Relaxed point defects in Cd2Si2As3P (C2)

Each is one defect in a periodic cell, named by the atoms that it adds and removes. Nearby atoms may have rearranged, and its site needn't be the most stable one. Unless it was free, the lattice is the bulk crystal's, which may come from another functional.

One interstitial Al atom (AlAs18Cd12P6Si12, charge +2, atomic moments summing to 0.5 μB), relaxed in r2SCAN:
49
Lattice="-3.3871 8.8229 -5.1611 3.3871 8.8229 5.1611 5.4693 0 -10.3205" pbc="T T T"
As 3.181 4.475 -11.822
As 3.174 10.332 -11.74
Cd 1.146 8.827 -10.997
As 5.479 13.567 -10.301
Al 3.449 3.01 -9.733
Cd 3.636 6.049 -9.625
Cd 3.633 11.8 -9.603
As 1.581 7.423 -8.82
Si 5.895 14.868 -8.39
Si 6.042 3.032 -8.262
Si 5.925 8.927 -8.347
P 4.059 10.045 -7.765
P 4.104 4.153 -7.712
P 4.063 15.956 -7.7
Si 2.219 8.916 -7.115
Si 2.214 14.792 -7.137
Si 2.203 3.014 -7.038
As 0.417 4.479 -6.652
As 6.578 7.424 -6.66
As 0.433 10.385 -6.652
Cd 4.356 11.782 -5.967
Cd -1.416 8.699 -5.88
Cd 4.583 5.979 -5.797
As 2.667 7.668 -5.166
As 2.658 13.572 -5.165
As 2.689 1.761 -5.126
Cd 0.831 5.888 -4.474
Cd 6.986 8.745 -4.445
Cd 0.871 11.743 -4.443
As 4.992 4.468 -3.692
As 4.941 10.37 -3.656
As -1.128 7.438 -3.623
Si 3.181 3.039 -3.213
Si 3.111 8.829 -3.171
Si 3.183 14.783 -3.211
P 1.366 4.221 -2.603
P 1.341 10.069 -2.575
P 1.347 15.944 -2.602
Si -0.437 3.045 -2.017
Si -0.48 8.934 -1.933
Si -0.466 14.8 -1.928
As 3.801 7.379 -1.474
Cd 1.831 5.838 -0.679
Cd 1.829 11.754 -0.7
As 0.084 1.806 0.017
As 0.061 7.696 0.002
Cd 4.224 8.804 0.696
As 2.296 4.489 1.527
As 2.256 10.358 1.493

One interstitial C atom (As18CCd12P6Si12, charge +2), relaxed in r2SCAN:
49
Lattice="-3.3871 8.8229 -5.1611 3.3871 8.8229 5.1611 5.4693 0 -10.3205" pbc="T T T"
As 3.171 10.328 -11.835
Cd 1.278 8.67 -11.039
As 5.334 1.831 -10.254
As 5.378 7.614 -10.338
Cd 3.638 5.768 -9.749
Cd 3.593 11.684 -9.618
As 0.992 7.476 -8.614
Si 5.934 8.788 -8.351
Si 5.917 14.721 -8.422
Si 5.904 3.078 -8.342
P -1.297 7.957 -7.936
P 4.052 9.908 -7.785
P 4.058 4.262 -7.734
P 4.102 15.857 -7.73
Si 2.313 2.963 -7.138
Si 2.264 14.719 -7.084
Si 2.211 8.851 -7.022
As 6.775 7.325 -6.708
As 6.498 13.202 -6.722
As 0.53 10.441 -6.611
Cd 4.718 5.887 -5.851
Cd 4.604 11.542 -5.899
Cd -1.486 9.156 -5.556
As 2.929 1.786 -5.202
As 2.768 13.334 -5.228
As 2.77 7.57 -5.132
Cd 0.88 5.835 -4.486
Cd 7 8.689 -4.462
Cd 0.886 11.691 -4.345
As 5.032 4.454 -3.665
As -1.128 7.35 -3.707
As 5.042 10.254 -3.658
Si 3.22 3.034 -3.208
Si 3.222 8.829 -3.178
Si 3.02 14.282 -3.139
P 1.346 4.135 -2.602
C 1.474 15.199 -2.621
P 1.371 9.96 -2.549
Si -0.256 14.695 -2.055
Si -0.507 8.861 -1.989
Si -0.482 2.995 -1.95
As 3.829 7.334 -1.44
As 3.837 13.05 -1.375
Cd 1.784 5.833 -0.72
Cd 1.745 11.632 -0.638
As -0.022 13.488 -0.046
Cd 4.206 9.154 0.387
As 2.294 4.426 1.442
As 2.218 10.3 1.551

One interstitial C atom (As18CCd12P6Si12, charge +4), relaxed in r2SCAN:
49
Lattice="-3.3871 8.8229 -5.1611 3.3871 8.8229 5.1611 5.4693 0 -10.3205" pbc="T T T"
As 3.171 10.344 -11.834
Cd 1.255 8.702 -11.063
As 5.32 1.837 -10.259
As 5.369 7.603 -10.341
Cd 3.645 5.763 -9.757
Cd 3.627 11.68 -9.622
As 1.672 13.272 -8.819
As 0.988 7.454 -8.658
Si 5.936 3.089 -8.351
Si 5.905 8.767 -8.36
Si 5.917 14.714 -8.409
P -1.238 7.992 -7.94
P 4.092 4.278 -7.75
P 4.026 9.901 -7.785
P 4.11 15.859 -7.737
Si 2.343 2.991 -7.157
Si 2.247 14.734 -7.071
Si 2.214 8.814 -7.026
As 6.778 7.336 -6.688
As 6.486 13.202 -6.718
As 0.521 10.426 -6.602
Cd 4.602 11.541 -5.915
Cd 4.716 5.874 -5.839
Cd -1.531 9.13 -5.515
As 2.904 1.785 -5.207
As 2.746 13.319 -5.246
As 2.775 7.542 -5.133
Cd 0.889 5.828 -4.459
Cd 6.976 8.697 -4.435
Cd 0.88 11.663 -4.322
As -1.123 7.337 -3.699
As 5.03 10.282 -3.667
Si 3.214 3.033 -3.207
Si 3.222 8.833 -3.203
Si 2.998 14.287 -3.138
P 1.338 4.125 -2.597
C 1.487 15.254 -2.607
P 1.363 9.948 -2.537
Si -0.498 2.993 -1.959
Si -0.517 8.842 -1.979
Si -0.232 14.726 -2.041
As 3.811 7.348 -1.455
As 3.854 13.075 -1.377
Cd 1.773 5.837 -0.734
Cd 1.794 11.614 -0.65
As -0.001 13.484 -0.038
Cd 4.186 9.122 0.399
As 2.329 4.471 1.435
As 2.203 10.272 1.561

One interstitial C atom (As18CCd12P6Si12), loosely relaxed in r2SCAN:
49
Lattice="-3.3871 8.8229 -5.1611 3.3871 8.8229 5.1611 5.4693 0 -10.3205" pbc="T T T"
As 3.123 10.315 -11.841
Cd 1.206 8.732 -10.958
Cd 3.827 6.188 -10.046
Cd 3.63 11.736 -9.685
As 1.695 7.333 -8.777
As 1.63 13.242 -8.815
Si 5.689 2.886 -8.404
Si 5.937 8.934 -8.362
Si 5.944 14.782 -8.366
C 4.097 3.55 -7.736
P 4.066 5.255 -7.74
P 4.102 10.088 -7.739
P 4.101 15.92 -7.741
Si 2.507 2.877 -7.072
Si 2.267 8.932 -7.119
Si 2.259 14.78 -7.116
As 0.657 4.376 -6.654
As 6.516 7.339 -6.704
As 0.429 10.322 -6.655
As 6.578 13.249 -6.664
Cd -1.527 8.708 -5.908
Cd 4.579 11.741 -5.795
Cd 4.415 6.187 -5.435
As 2.717 13.523 -5.161
As 2.723 1.658 -5.076
As 2.546 7.859 -5.038
Cd 0.871 5.83 -4.476
Cd 6.997 8.738 -4.522
Cd 0.775 11.821 -4.509
As -1.086 7.405 -3.661
As 5.074 10.313 -3.639
Si 3.186 2.981 -3.196
Si 3.264 14.692 -3.176
Si 3.176 9.03 -3.127
P 1.368 4.16 -2.58
P 1.365 10.246 -2.584
P 1.367 15.808 -2.579
Si -0.452 2.984 -1.963
Si -0.448 9.036 -2.04
Si -0.529 14.691 -1.983
As 3.821 7.405 -1.501
Cd 1.866 5.829 -0.687
Cd 1.957 11.815 -0.653
As 0.01 1.666 -0.079
As 0.205 7.877 -0.13
As 0.018 13.521 0.001
Cd 4.258 8.704 0.75
As 2.072 4.379 1.495
As 2.305 10.324 1.497

One interstitial C atom (As18CCd12P6Si12, charge -2), loosely relaxed in r2SCAN:
49
Lattice="-3.3871 8.8229 -5.1611 3.3871 8.8229 5.1611 5.4693 0 -10.3205" pbc="T T T"
As 3.239 4.466 -11.784
As 3.116 10.328 -11.83
Cd 1.038 8.874 -10.838
Cd 3.589 11.798 -9.695
Cd 3.671 6.018 -9.633
As 1.617 7.418 -8.675
Si 5.813 3.051 -8.372
Si 6.007 8.851 -8.397
Si 5.996 14.792 -8.334
P 3.931 4.188 -7.879
P 4.127 9.965 -7.934
P 4.179 15.967 -7.689
Si 2.361 14.725 -7.192
Si 2.316 8.928 -7.079
As 6.539 7.365 -6.628
As 0.484 10.296 -6.6
As 0.67 4.513 -6.145
Cd 4.79 11.45 -6.071
Cd 4.512 5.742 -5.956
Cd -1.514 8.72 -5.904
As 2.778 13.08 -5.532
As 2.705 1.997 -5.273
As 2.844 7.686 -5.139
Cd 7.103 8.792 -4.455
Cd 0.796 11.758 -4.45
Cd 1.125 5.983 -4.056
C 3.683 13.44 -3.919
As 4.966 4.441 -3.719
As 5.068 10.313 -3.67
As -1.035 7.42 -3.637
Si 3.222 2.884 -3.211
Si 3.248 8.925 -3.204
Si 4.957 12.53 -2.992
Si 3.33 14.749 -2.719
P 1.42 10.116 -2.555
P 1.359 15.877 -2.636
P 1.483 4.09 -2.399
Si -0.429 3.008 -1.938
Si -0.444 8.981 -1.95
Si -0.469 14.786 -1.906
As 3.976 7.414 -1.484
Cd 2.028 5.871 -0.628
Cd 1.971 11.793 -0.641
As 0.125 7.659 -0.073
As 0.054 1.75 -0.002
As 0.041 13.546 0.035
Cd 4.529 8.897 0.697
As 2.36 10.295 1.516
As 2.233 4.448 1.587

One interstitial C atom (As18CCd12P6Si12, charge -1, atomic moments summing to 0.5 μB), loosely relaxed in r2SCAN:
49
Lattice="-3.3871 8.8229 -5.1611 3.3871 8.8229 5.1611 5.4693 0 -10.3205" pbc="T T T"
As 3.19 4.433 -11.808
As 3.17 10.281 -11.834
Cd 1.142 8.822 -11.018
Cd 3.678 6.194 -9.952
Cd 3.622 11.718 -9.673
As 1.579 7.458 -8.832
Si 5.955 8.933 -8.365
Si 5.947 14.769 -8.358
Si 5.698 2.88 -8.337
C 4.102 3.461 -7.729
P 4.043 5.202 -7.736
P 4.102 10.064 -7.737
P 4.103 15.92 -7.742
Si 2.505 2.871 -7.132
Si 2.247 8.931 -7.116
Si 2.259 14.769 -7.128
As 0.661 4.384 -6.718
As 6.636 7.46 -6.651
As 0.443 10.362 -6.634
Cd -1.499 8.707 -5.912
Cd 4.582 11.724 -5.803
Cd 4.561 6.196 -5.542
As 2.718 13.518 -5.168
As 2.645 1.688 -5.095
As 2.593 7.787 -5.075
Cd 0.887 5.801 -4.52
Cd 7.061 8.827 -4.462
Cd 0.762 11.841 -4.469
As 5.014 4.431 -3.677
As -1.07 7.375 -3.662
As 5.031 10.282 -3.644
Si 3.184 2.986 -3.212
Si 3.154 8.974 -3.153
Si 3.265 14.725 -3.207
P 1.368 4.169 -2.582
P 1.364 10.204 -2.586
P 1.37 15.81 -2.579
Si -0.423 8.975 -2.013
Si -0.523 14.724 -1.95
Si -0.449 2.989 -1.948
As 3.809 7.376 -1.502
Cd 1.965 11.833 -0.695
Cd 1.855 5.799 -0.648
As 0.088 1.699 -0.059
As 0.158 7.796 -0.09
As 0.014 13.513 0.008
Cd 4.227 8.702 0.755
As 2.291 10.363 1.476
As 2.066 4.396 1.56

One interstitial C atom (As18CCd12P6Si12, charge +1, atomic moments summing to 0.5 μB), loosely relaxed in r2SCAN:
49
Lattice="-3.3871 8.8229 -5.1611 3.3871 8.8229 5.1611 5.4693 0 -10.3205" pbc="T T T"
As 3.153 10.311 -11.826
Cd 1.261 8.655 -10.995
As 5.414 13.462 -10.351
As 5.365 1.798 -10.268
As 5.396 7.605 -10.347
Cd 3.63 5.788 -9.753
Cd 3.577 11.67 -9.597
As 0.937 7.515 -8.576
Si 5.949 8.787 -8.363
Si 5.913 14.713 -8.427
Si 5.89 3.051 -8.349
P 4.051 4.262 -7.757
P 4.058 9.887 -7.787
P 4.106 15.863 -7.725
Si 2.308 2.973 -7.144
Si 2.267 14.717 -7.086
Si 2.194 8.872 -7.003
As 6.782 7.325 -6.713
As 6.514 13.202 -6.72
As 0.586 10.518 -6.594
Cd 4.714 5.903 -5.879
Cd 4.617 11.531 -5.912
Cd -1.42 9.153 -5.613
As 2.923 1.803 -5.218
As 2.816 13.349 -5.232
As 2.761 7.573 -5.127
Cd 0.865 5.829 -4.492
Cd 7.009 8.689 -4.468
Cd 0.915 11.745 -4.32
As 5.024 4.478 -3.69
As -1.137 7.357 -3.712
As 5.041 10.247 -3.654
Si 3.233 3.038 -3.217
Si 3.217 8.822 -3.17
Si 2.978 14.311 -3.141
P 2.031 16.785 -2.733
P 1.349 4.129 -2.608
P 1.365 9.963 -2.552
C 1.427 15.156 -2.631
Si -0.254 14.669 -2.051
Si -0.476 2.98 -1.954
Si -0.512 8.855 -1.992
As 3.837 7.338 -1.431
As 3.832 13.061 -1.398
Cd 1.803 5.812 -0.718
Cd 1.748 11.648 -0.647
Cd 4.261 9.113 0.444
As 2.268 4.411 1.46
As 2.227 10.302 1.527

One interstitial C atom (As18CCd12P6Si12, charge +3, atomic moments summing to 0.5 μB), relaxed in r2SCAN:
49
Lattice="-3.3871 8.8229 -5.1611 3.3871 8.8229 5.1611 5.4693 0 -10.3205" pbc="T T T"
As 3.169 10.334 -11.837
Cd 1.269 8.682 -11.05
As 5.326 1.836 -10.258
As 5.375 7.607 -10.341
Cd 3.643 5.764 -9.753
Cd 3.606 11.678 -9.62
As 1.659 13.275 -8.826
As 0.979 7.47 -8.633
Si 5.921 8.778 -8.358
Si 5.918 14.717 -8.418
Si 5.917 3.083 -8.346
P -1.273 7.974 -7.927
P 4.041 9.904 -7.786
P 4.073 4.271 -7.741
P 4.105 15.853 -7.732
Si 2.328 2.976 -7.145
Si 2.253 14.724 -7.077
Si 2.215 8.834 -7.024
As 6.778 7.334 -6.699
As 6.493 13.203 -6.72
As 0.534 10.444 -6.611
Cd 4.608 11.54 -5.908
Cd 4.718 5.885 -5.846
Cd -1.503 9.151 -5.532
As 2.92 1.783 -5.202
As 2.761 13.324 -5.237
As 2.772 7.556 -5.133
Cd 0.885 5.831 -4.474
Cd 6.991 8.69 -4.447
Cd 0.883 11.677 -4.326
As -1.122 7.343 -3.704
As 5.039 10.267 -3.662
Si 3.214 3.04 -3.211
Si 3.224 8.83 -3.19
Si 3.009 14.284 -3.138
P 1.34 4.132 -2.598
C 1.48 15.224 -2.612
P 1.369 9.95 -2.543
Si -0.492 2.994 -1.958
Si -0.513 8.851 -1.985
Si -0.247 14.709 -2.049
As 3.82 7.34 -1.446
As 3.844 13.06 -1.374
Cd 1.779 5.835 -0.725
Cd 1.762 11.625 -0.648
As -0.017 13.487 -0.043
Cd 4.197 9.138 0.392
As 2.309 4.447 1.44
As 2.211 10.286 1.55

One interstitial B atom (As18BCd12P6Si12, charge +3), relaxed in r2SCAN:
49
Lattice="-3.3871 8.8229 -5.1611 3.3871 8.8229 5.1611 5.4693 0 -10.3205" pbc="T T T"
As 3.305 4.317 -11.756
As 3.229 10.322 -11.685
Cd 1.144 8.869 -11.02
As 5.138 2.118 -10.23
B 3.95 3.716 -9.855
Cd 3.642 6.32 -9.571
Cd 3.684 11.802 -9.548
As 1.518 7.488 -8.809
Si 5.968 8.91 -8.338
Si 5.912 14.868 -8.265
Si 6.091 3.018 -8.19
P 4.041 4.075 -7.93
P 4.11 10.047 -7.734
P 4.079 15.961 -7.673
Si 2.235 14.764 -7.181
Si 2.154 2.953 -7.127
Si 2.228 8.953 -7.092
As 0.405 10.419 -6.658
As 6.604 7.394 -6.644
Cd 4.525 5.962 -5.927
Cd -1.3 8.582 -5.911
Cd 4.537 11.653 -5.797
As 2.697 1.793 -5.18
As 2.663 7.663 -5.184
As 2.779 13.527 -5.235
Cd 0.834 5.882 -4.508
Cd 0.955 11.777 -4.48
Cd 7.015 8.726 -4.446
As 5.01 4.472 -3.784
As 5.002 10.242 -3.651
As -1.124 7.435 -3.581
As -1.03 13.27 -3.565
Si 3.214 3.049 -3.266
Si 3.19 14.742 -3.255
Si 3.173 8.836 -3.197
P 1.411 4.229 -2.634
P 1.385 10.072 -2.623
P 1.355 15.901 -2.631
Si -0.344 2.961 -2.168
Si -0.418 8.954 -1.927
Si -0.428 14.773 -1.861
As 3.812 7.33 -1.509
As 3.818 13.288 -1.531
Cd 1.848 11.743 -0.744
Cd 1.893 5.753 -0.639
As 0.179 7.699 -0.023
As 0.08 13.547 0.115
Cd 4.293 8.743 0.628
As 2.312 10.285 1.397

One interstitial B atom (As18BCd12P6Si12, charge +1), loosely relaxed in r2SCAN:
49
Lattice="-3.3871 8.8229 -5.1611 3.3871 8.8229 5.1611 5.4693 0 -10.3205" pbc="T T T"
Si 3.261 11.908 -13.62
As 3.18 4.513 -11.854
As 3.319 10.361 -11.872
Cd 1.168 8.925 -11.089
As 5.36 13.596 -10.323
As 5.243 1.966 -10.244
Cd 3.599 5.833 -9.589
Cd 3.564 11.747 -9.624
As 1.62 7.443 -8.888
B 4.799 3.409 -8.793
Si 5.902 8.887 -8.393
Si 5.878 14.818 -8.39
P 4.068 10.046 -7.764
P 4.078 16.006 -7.764
P 3.696 4.105 -7.563
Si 1.845 2.99 -7.112
Si 2.225 8.892 -7.144
Si 2.276 14.795 -7.142
As 6.544 7.346 -6.738
As 0.45 10.401 -6.678
Cd 4.549 5.875 -5.861
Cd 4.648 11.722 -5.918
Cd -1.474 8.871 -5.785
As 2.65 1.81 -5.197
As 2.669 7.615 -5.205
As 2.91 13.629 -5.214
Cd 0.81 5.849 -4.51
Cd 6.931 8.738 -4.536
Cd 1.312 11.658 -4.536
As -0.543 13.365 -3.787
As 4.985 4.471 -3.685
As -1.153 7.407 -3.674
As 4.911 10.3 -3.713
Si 3.153 3.051 -3.24
Si 3.174 8.808 -3.236
Si 3.177 14.859 -3.226
P 1.333 4.207 -2.599
P 1.376 9.974 -2.589
P 1.385 16.08 -2.565
Si -0.521 3.067 -2.05
Si -0.393 14.846 -1.972
Si -0.437 8.819 -1.94
As 3.853 7.381 -1.507
As 3.531 13.31 -1.492
Cd 1.876 5.849 -0.705
Cd 1.606 11.72 -0.703
As 0.009 7.581 0.014
Cd 4.23 8.829 0.656
As 2.225 10.343 1.456

One interstitial B atom (As18BCd12P6Si12, charge -1), loosely relaxed in r2SCAN:
49
Lattice="-3.3871 8.8229 -5.1611 3.3871 8.8229 5.1611 5.4693 0 -10.3205" pbc="T T T"
As 3.178 10.434 -11.988
Cd 1.12 8.921 -11.204
As 3.58 3.981 -10.861
As 5.325 13.682 -10.322
Cd 3.556 11.801 -9.768
Cd 3.642 6.151 -9.309
B 4.49 3.728 -9.079
As 1.522 7.543 -8.896
Si 6.275 2.946 -8.798
Si 5.943 8.95 -8.429
Si 5.83 14.599 -8.16
P 4.029 16.01 -7.863
P 4.1 10.112 -7.846
P 3.833 4.125 -7.389
Si 2.269 8.979 -7.168
Si 2.251 14.863 -7.17
Si 1.912 3.092 -7.053
As 6.579 7.458 -6.726
As 0.501 10.4 -6.674
Cd -1.144 8.445 -5.921
Cd 4.621 11.654 -5.892
Cd 4.602 6.02 -5.798
As 2.922 13.594 -5.296
As 2.629 1.805 -5.182
As 2.654 7.695 -5.204
Cd 0.819 5.854 -4.476
Cd 7.08 8.94 -4.525
Cd 1.156 11.787 -4.529
As -0.839 13.313 -3.806
As 4.984 4.501 -3.683
As -1.184 7.265 -3.568
As 4.937 10.339 -3.618
Si 3.17 14.803 -3.303
Si 3.18 3.041 -3.237
Si 3.153 8.883 -3.207
P 1.344 15.958 -2.725
P 1.34 4.144 -2.604
P 1.322 10.052 -2.619
Si -0.534 8.898 -2.045
Si -0.472 14.799 -2.028
Si -0.317 2.815 -1.852
As 3.777 7.397 -1.503
As 3.522 13.344 -1.502
Cd 1.794 5.853 -0.744
Cd 1.514 11.8 -0.731
As 0.432 1.366 -0.178
As 0.014 7.716 -0.054
Cd 4.159 8.884 0.659
As 2.204 10.461 1.452

One interstitial B atom (As18BCd12P6Si12, charge -3), loosely relaxed in r2SCAN:
49
Lattice="-3.3871 8.8229 -5.1611 3.3871 8.8229 5.1611 5.4693 0 -10.3205" pbc="T T T"
As 3.226 4.469 -11.788
As 3.169 10.322 -11.818
Cd 1.068 8.874 -10.845
Cd 3.566 11.808 -9.669
Cd 3.626 5.921 -9.548
As 1.56 7.395 -8.673
Si 5.977 8.832 -8.394
Si 5.909 3.098 -8.345
Si 5.982 14.81 -8.343
P 4.104 9.948 -7.922
P 3.956 4.051 -7.844
P 4.192 16.044 -7.758
Si 2.345 14.804 -7.395
Si 2.269 8.925 -7.069
As 6.506 7.369 -6.617
As 0.583 10.422 -6.447
As 0.614 4.513 -6.217
Cd 4.443 5.767 -6.084
Cd 4.854 11.382 -6.016
As 2.778 13.089 -5.949
Cd -1.426 8.847 -5.827
As 2.717 1.955 -5.203
As 2.804 7.668 -5.146
Cd 7.159 8.852 -4.518
Cd 1.091 5.945 -4.123
Cd 1.247 11.908 -4.148
B 3.35 13.348 -4.089
As 4.901 4.489 -3.869
As -1.029 7.407 -3.624
As 5.086 10.252 -3.591
As -0.996 13.26 -3.575
Si 3.249 2.885 -3.157
Si 3.245 8.873 -3.192
Si 4.827 12.507 -3.104
Si 3.195 14.767 -2.766
P 1.328 16.006 -2.5
P 1.477 4.105 -2.427
P 1.446 10.016 -2.443
Si -0.424 3.029 -1.927
Si -0.435 8.912 -1.904
Si -0.478 14.829 -1.895
As 3.983 7.388 -1.49
Cd 2.045 5.829 -0.616
Cd 1.969 11.786 -0.576
As 0.098 1.816 0.014
As 0.089 7.574 -0.025
As 0.024 13.559 0.036
Cd 4.513 8.875 0.72
As 2.339 10.279 1.556

One interstitial B atom (As18BCd12P6Si12, charge -2, atomic moments summing to 0.4 μB), loosely relaxed in r2SCAN:
49
Lattice="-3.3871 8.8229 -5.1611 3.3871 8.8229 5.1611 5.4693 0 -10.3205" pbc="T T T"
As 3.245 4.448 -11.787
As 3.113 10.309 -11.816
Cd 1.014 8.844 -10.839
Cd 3.66 6.028 -9.667
Cd 3.576 11.799 -9.686
As 1.625 7.432 -8.652
Si 5.85 3.04 -8.358
Si 6.002 8.853 -8.396
Si 5.977 14.777 -8.325
P 3.988 4.215 -7.899
P 4.141 9.987 -7.913
P 4.153 15.94 -7.688
Si 2.307 14.702 -7.255
Si 2.323 8.956 -7.063
As 6.519 7.361 -6.631
As 0.476 10.309 -6.59
As 0.621 4.509 -6.184
Cd 4.462 5.787 -5.976
Cd 4.878 11.371 -5.986
Cd -1.522 8.766 -5.849
As 2.817 13.05 -5.687
As 2.695 1.976 -5.284
As 2.81 7.703 -5.123
Cd 7.11 8.761 -4.458
Cd 0.889 11.781 -4.444
Cd 1.09 5.958 -4.083
B 3.754 13.533 -4.049
As 4.92 4.442 -3.789
As -1.05 7.408 -3.624
As 5.11 10.277 -3.57
As -1.11 13.261 -3.573
Si 3.215 2.872 -3.222
Si 3.252 8.914 -3.176
Si 5.079 12.537 -2.961
Si 3.288 14.84 -2.695
P 1.328 15.951 -2.574
P 1.423 10.108 -2.549
P 1.482 4.083 -2.411
Si -0.445 8.972 -1.95
Si -0.421 3.007 -1.94
Si -0.478 14.801 -1.902
As 3.951 7.378 -1.471
Cd 1.996 5.844 -0.617
Cd 1.941 11.775 -0.623
As 0.121 7.663 -0.07
As 0.037 1.761 0.011
As 0.028 13.551 0.035
Cd 4.519 8.882 0.688
As 2.361 10.287 1.522

One interstitial B atom (As18BCd12P6Si12, atomic moments summing to 0.5 μB), loosely relaxed in r2SCAN:
49
Lattice="-3.3871 8.8229 -5.1611 3.3871 8.8229 5.1611 5.4693 0 -10.3205" pbc="T T T"
As 3.199 4.421 -11.802
As 3.192 10.267 -11.825
Cd 1.244 8.688 -10.997
As 5.371 1.771 -10.273
As 5.38 13.452 -10.287
Cd 3.613 5.849 -9.626
Cd 3.574 11.621 -9.587
As 1.585 7.306 -8.798
Si 5.976 8.822 -8.384
Si 5.929 14.706 -8.373
Si 5.888 2.979 -8.345
P 4.101 4.179 -7.731
P 4.118 9.931 -7.74
P 4.111 15.877 -7.742
Si 2.308 2.975 -7.137
Si 2.275 8.798 -7.113
Si 2.291 14.71 -7.11
As 6.684 7.299 -6.72
As 0.57 10.345 -6.664
Cd 4.649 5.861 -5.866
Cd 4.634 11.633 -5.892
Cd -1.365 9.112 -5.454
As 2.858 1.763 -5.206
As 2.752 7.581 -5.153
As 2.811 13.444 -5.193
Cd 0.928 5.77 -4.491
Cd 6.996 8.684 -4.503
Cd 0.945 11.724 -4.45
As 5.016 4.423 -3.678
As 5.04 10.264 -3.667
As -1.125 13.151 -3.683
As -1.067 7.291 -3.645
Si 3.221 2.972 -3.209
Si 3.221 8.828 -3.206
Si 3.178 14.639 -3.194
P 1.376 4.097 -2.58
P 1.372 9.971 -2.599
B 1.413 15.293 -2.58
P 0.975 17.008 -2.412
Si -0.483 2.97 -1.973
Si -0.459 8.823 -1.951
Si -0.374 14.602 -2.002
As 3.841 7.317 -1.492
As 3.86 13.171 -1.494
Cd 1.753 11.764 -0.794
Cd 1.851 5.776 -0.679
As 0.025 7.588 -0.006
Cd 4.174 9.087 0.379
As 2.147 10.417 1.421

One interstitial B atom (As18BCd12P6Si12, charge +2, atomic moments summing to 0.5 μB), loosely relaxed in r2SCAN:
49
Lattice="-3.3871 8.8229 -5.1611 3.3871 8.8229 5.1611 5.4693 0 -10.3205" pbc="T T T"
As 3.231 10.334 -11.697
Cd 1.164 8.851 -11.006
As 5.12 2.155 -10.223
B 3.981 3.813 -9.829
Cd 3.691 6.236 -9.671
Cd 3.675 11.812 -9.559
As 1.574 7.432 -8.82
Si 5.961 8.907 -8.331
Si 6.08 3.031 -8.214
Si 5.942 14.852 -8.236
P 4.028 4.067 -7.9
P 4.088 10.033 -7.755
P 4.09 15.974 -7.699
Si 2.25 14.781 -7.183
Si 2.184 2.934 -7.096
Si 2.234 8.92 -7.111
As 0.425 10.414 -6.662
As 6.589 7.389 -6.635
As 6.577 13.055 -6.635
Cd 4.504 5.912 -5.995
Cd -1.329 8.633 -5.901
Cd 4.459 11.62 -5.789
As 2.686 7.657 -5.185
As 2.756 13.536 -5.226
As 2.692 1.754 -5.146
Cd 0.835 5.905 -4.51
Cd 7.05 8.771 -4.466
Cd 0.945 11.772 -4.467
As 5.005 4.489 -3.784
As -1.125 7.459 -3.593
As 5.004 10.25 -3.642
As -1.026 13.281 -3.56
Si 3.212 3.053 -3.261
Si 3.186 8.843 -3.199
Si 3.208 14.731 -3.243
P 1.408 4.241 -2.637
P 1.4 10.082 -2.613
P 1.38 15.904 -2.608
Si -0.353 2.985 -2.151
Si -0.414 8.971 -1.935
Si -0.423 14.786 -1.859
As 3.809 7.329 -1.515
As 3.831 13.273 -1.517
Cd 1.849 11.749 -0.717
Cd 1.877 5.758 -0.63
As 0.179 7.722 -0.032
As 0.079 13.563 0.119
Cd 4.279 8.72 0.644
As 2.315 10.281 1.42

One interstitial Ni atom (As18Cd12NiP6Si12, charge +2, atomic moments summing to 1.6 μB), loosely relaxed in r2SCAN:
49
Lattice="-3.3871 8.8229 -5.1611 3.3871 8.8229 5.1611 5.4693 0 -10.3205" pbc="T T T"
As 3.187 4.462 -11.835
As 3.159 10.381 -11.847
Cd 1.232 8.779 -11.037
Cd 3.696 6.056 -9.776
Cd 3.612 11.773 -9.658
Ni 1.756 4.36 -8.881
As 1.569 7.367 -8.789
Si 5.899 3.03 -8.423
Si 5.947 8.899 -8.369
Si 5.93 14.799 -8.39
P 4.006 4.202 -7.767
P 4.068 10.023 -7.82
P 4.104 15.967 -7.766
Si 2.268 8.884 -7.081
Si 2.306 14.789 -7.128
Si 2.308 2.941 -6.978
As 6.544 7.394 -6.663
As 0.454 4.457 -6.629
As 0.475 10.339 -6.621
Cd 4.635 11.626 -5.992
Cd 4.564 5.868 -5.852
Cd -1.544 8.835 -5.859
As 2.779 1.715 -5.054
As 2.762 7.668 -5.133
As 2.798 13.513 -5.115
Cd 7.016 8.816 -4.507
Cd 0.916 5.916 -4.43
Cd 0.879 11.767 -4.439
As 5.016 4.467 -3.658
As -1.121 7.411 -3.683
As 5.032 10.387 -3.609
Si 3.23 3.024 -3.151
Si 3.184 8.921 -3.19
Si 3.112 14.804 -3.156
P 1.375 4.181 -2.596
P 1.35 10.075 -2.586
P 1.303 15.965 -2.552
Si -0.455 3.026 -1.97
Si -0.499 8.938 -1.999
Si -0.511 14.774 -1.959
As 3.889 7.426 -1.489
Cd 1.876 5.88 -0.737
Cd 1.809 11.734 -0.708
As 0.08 7.72 -0.055
As -0.019 1.778 -0.03
As 0.003 13.539 -0.013
Cd 4.248 8.814 0.718
As 2.245 4.48 1.466
As 2.264 10.366 1.489
